Relaxed structures: R-3m GeSb2Te4(0001) on P63mc ZnS(10-10) [4H polytype]

6 cells of GeSb2Te4(0001) on 2 of ZnS(10-10), with [10-10] along [1-210]; the film is strained by +2.9% and −2.8% in the plane and +0.1% along its normal. The learned potential PET-MAD placed the film on the substrate, for up to three pairs of terminations. DFT then relaxed up to 6 Å on each side of the interface, with the rest of the substrate held and the rest of the film rigid, and the same atoms of each slab alone.

The interface (12 Ge, 48 S, 24 Sb, 48 Te and 48 Zn atoms), relaxed in r2SCAN+rVV10:
180
Lattice="7.5918 0 0 0 12.425 0 0 0 60.48" pbc="T T F"
S 3.791 0.62 7.31
S 7.587 0.62 7.31
Zn -0.001 2.664 7.989
Zn 3.795 2.664 7.989
S 1.896 9.954 8.441
S 5.692 9.954 8.441
Zn 1.893 12.233 8.37
Zn 5.689 12.233 8.37
S 1.896 3.836 8.535
S 5.692 3.836 8.535
Zn 1.893 6.008 9.114
Zn 5.689 6.008 9.114
Zn 3.795 9.543 9.584
Zn 7.59 9.543 9.584
S 3.792 7.029 9.692
S 7.588 7.029 9.692
S 1.897 0.694 10.687
S 5.693 0.694 10.687
Zn 1.897 2.979 10.82
Zn 5.693 2.979 10.82
S 3.795 3.869 11.83
S 7.591 3.869 11.83
Zn 3.795 12.41 11.839
Zn 7.591 12.41 11.839
Zn 0 6.196 11.902
Zn 3.796 6.196 11.902
S 0 10.081 11.863
S 3.795 10.081 11.863
S 1.898 6.989 12.944
S 5.694 6.989 12.944
Zn 1.898 9.319 12.944
Zn 5.694 9.319 12.944
S 0 0.776 14.039
S 3.796 0.776 14.039
Zn 0 3.107 14.039
Zn 3.796 3.107 14.039
S 1.898 3.886 15.135
S 5.694 3.886 15.135
Zn 1.898 6.209 15.135
Zn 5.694 6.209 15.135
S 1.898 10.098 15.135
S 5.694 10.098 15.135
Zn 1.898 12.422 15.135
Zn 5.694 12.422 15.135
S 0 6.989 16.231
S 3.796 6.989 16.231
Zn 0 9.319 16.231
Zn 3.796 9.319 16.231
S 1.898 0.776 17.327
S 5.694 0.776 17.327
Zn 1.898 3.107 17.327
Zn 5.694 3.107 17.327
S 0 3.886 18.422
S 3.796 3.886 18.422
Zn 0 6.209 18.422
Zn 3.796 6.209 18.422
S 0 10.098 18.422
S 3.796 10.098 18.422
Zn 0 12.422 18.422
Zn 3.796 12.422 18.422
S 1.898 6.989 19.518
S 5.694 6.989 19.518
Zn 1.898 9.319 19.518
Zn 5.694 9.319 19.518
S 0 0.776 20.614
S 3.796 0.776 20.614
Zn 0 3.107 20.614
Zn 3.796 3.107 20.614
Zn 5.696 0.01 21.686
S 1.9 3.86 21.701
S 5.694 3.857 21.7
Zn 1.905 6.18 21.702
Zn 5.713 6.176 21.701
S 1.863 10.087 21.736
S 5.689 10.104 21.715
Zn 1.895 12.417 21.68
Zn 3.794 9.218 22.717
S 0.013 6.937 22.804
S 3.812 6.931 22.78
Zn 7.544 9.224 22.8
S 1.876 0.821 23.904
S 5.703 0.814 23.913
Zn 1.912 3.297 23.983
Zn 5.691 3.283 23.98
Zn 3.784 12.26 24.521
Zn 0.002 12.22 24.591
S 3.766 10.057 24.943
Zn 0.048 6.068 25.037
Zn 3.869 6.05 24.997
S 0.003 3.784 25.091
S 3.805 3.767 25.134
S 7.487 10.034 25.093
Zn 1.857 8.981 25.581
S 1.977 6.854 26.063
S 5.743 6.862 26.074
Zn 5.553 9.073 26.107
Te 4.181 1.565 28.598
Te 4.344 9.788 28.557
Te 0.38 11.939 28.633
Te 0.409 3.659 28.674
Te 4.13 5.656 28.736
Te 0.311 7.752 28.794
Sb 1.668 1.568 30.337
Sb 5.457 11.966 30.276
Sb 5.493 3.64 30.387
Sb 1.703 5.643 30.437
Sb 5.444 7.735 30.375
Sb 1.521 9.809 30.479
Te 6.811 1.52 32.374
Te 2.995 3.605 32.404
Te 6.743 5.672 32.419
Te 2.949 7.793 32.424
Te 6.835 9.849 32.363
Te 3.038 11.909 32.394
Ge 4.312 1.55 34.078
Ge 0.516 3.62 34.078
Ge 4.312 5.691 34.078
Ge 0.516 7.762 34.078
Ge 4.312 9.833 34.078
Ge 0.516 11.904 34.078
Te 1.794 1.547 35.769
Te 5.59 3.618 35.769
Te 1.794 5.689 35.769
Te 5.59 7.76 35.769
Te 1.794 9.831 35.769
Te 5.59 11.901 35.769
Sb 6.878 1.548 37.779
Sb 3.083 3.619 37.779
Sb 6.878 5.69 37.779
Sb 3.083 7.761 37.779
Sb 6.878 9.832 37.779
Sb 3.083 11.903 37.779
Te 4.369 1.546 39.475
Te 0.573 3.617 39.475
Te 4.369 5.688 39.475
Te 0.573 7.758 39.475
Te 4.369 9.829 39.475
Te 0.573 11.9 39.475
Te 1.724 1.547 42.446
Te 5.52 3.618 42.446
Te 1.724 5.688 42.446
Te 5.52 7.759 42.446
Te 1.724 9.83 42.446
Te 5.52 11.901 42.446
Sb 6.806 1.551 44.145
Sb 3.01 3.622 44.145
Sb 6.806 5.693 44.145
Sb 3.01 7.763 44.145
Sb 6.806 9.834 44.145
Sb 3.01 11.905 44.145
Te 4.297 1.547 46.155
Te 0.501 3.617 46.155
Te 4.297 5.688 46.155
Te 0.501 7.759 46.155
Te 4.297 9.83 46.155
Te 0.501 11.901 46.155
Ge 1.781 1.55 47.847
Ge 5.577 3.62 47.847
Ge 1.781 5.691 47.847
Ge 5.577 7.762 47.847
Ge 1.781 9.833 47.847
Ge 5.577 11.904 47.847
Te 6.912 1.549 49.501
Te 3.116 3.62 49.501
Te 6.912 5.69 49.501
Te 3.116 7.761 49.501
Te 6.912 9.832 49.501
Te 3.116 11.903 49.501
Sb 4.445 1.552 51.515
Sb 0.65 3.623 51.515
Sb 4.445 5.694 51.515
Sb 0.65 7.764 51.515
Sb 4.445 9.835 51.515
Sb 0.65 11.906 51.515
Te 1.951 1.547 53.21
Te 5.747 3.618 53.21
Te 1.951 5.689 53.21
Te 5.747 7.759 53.21
Te 1.951 9.83 53.21
Te 5.747 11.901 53.21

The strained slab of R-3m GeSb2Te4(0001) alone (12 Ge, 24 Sb and 48 Te atoms), relaxed in r2SCAN+rVV10:
84
Lattice="7.5918 0 0 0 12.425 0 0 0 38.4" pbc="T T F"
Te 4.173 1.547 6.936
Te 0.377 3.619 6.936
Te 4.173 5.688 6.937
Te 0.376 7.761 6.936
Te 4.173 9.831 6.936
Te 0.377 11.9 6.935
Sb 1.664 1.548 8.63
Sb 5.461 3.619 8.631
Sb 1.664 5.691 8.63
Sb 5.46 7.761 8.631
Sb 1.665 9.832 8.631
Sb 5.461 11.903 8.63
Te 6.796 1.547 10.638
Te 2.998 3.619 10.637
Te 6.795 5.69 10.638
Te 2.999 7.759 10.638
Te 6.795 9.831 10.638
Te 3 11.902 10.638
Ge 4.322 1.55 12.317
Ge 0.526 3.621 12.317
Ge 4.322 5.692 12.317
Ge 0.526 7.762 12.317
Ge 4.322 9.833 12.317
Ge 0.526 11.904 12.317
Te 1.804 1.547 14.008
Te 5.6 3.618 14.008
Te 1.804 5.689 14.008
Te 5.6 7.76 14.008
Te 1.804 9.831 14.008
Te 5.6 11.902 14.008
Sb 6.888 1.549 16.018
Sb 3.092 3.619 16.018
Sb 6.888 5.69 16.018
Sb 3.092 7.761 16.018
Sb 6.888 9.832 16.018
Sb 3.092 11.903 16.018
Te 4.379 1.546 17.714
Te 0.583 3.617 17.714
Te 4.379 5.688 17.714
Te 0.583 7.759 17.714
Te 4.379 9.83 17.714
Te 0.583 11.9 17.714
Te 1.734 1.547 20.685
Te 5.53 3.618 20.685
Te 1.734 5.689 20.685
Te 5.53 7.759 20.685
Te 1.734 9.83 20.685
Te 5.53 11.901 20.685
Sb 6.816 1.551 22.384
Sb 3.02 3.622 22.384
Sb 6.816 5.693 22.384
Sb 3.02 7.764 22.384
Sb 6.816 9.835 22.384
Sb 3.02 11.905 22.384
Te 4.307 1.547 24.394
Te 0.511 3.618 24.394
Te 4.307 5.688 24.394
Te 0.511 7.759 24.394
Te 4.307 9.83 24.394
Te 0.511 11.901 24.394
Ge 1.791 1.55 26.086
Ge 5.587 3.621 26.086
Ge 1.791 5.692 26.086
Ge 5.587 7.762 26.086
Ge 1.791 9.833 26.086
Ge 5.587 11.904 26.086
Te 6.922 1.549 27.74
Te 3.126 3.62 27.74
Te 6.922 5.691 27.74
Te 3.126 7.761 27.74
Te 6.922 9.832 27.74
Te 3.126 11.903 27.74
Sb 4.455 1.552 29.755
Sb 0.659 3.623 29.755
Sb 4.455 5.694 29.755
Sb 0.659 7.765 29.755
Sb 4.455 9.835 29.755
Sb 0.659 11.906 29.755
Te 1.961 1.547 31.449
Te 5.757 3.618 31.449
Te 1.961 5.689 31.449
Te 5.757 7.76 31.449
Te 1.961 9.83 31.449
Te 5.757 11.901 31.449
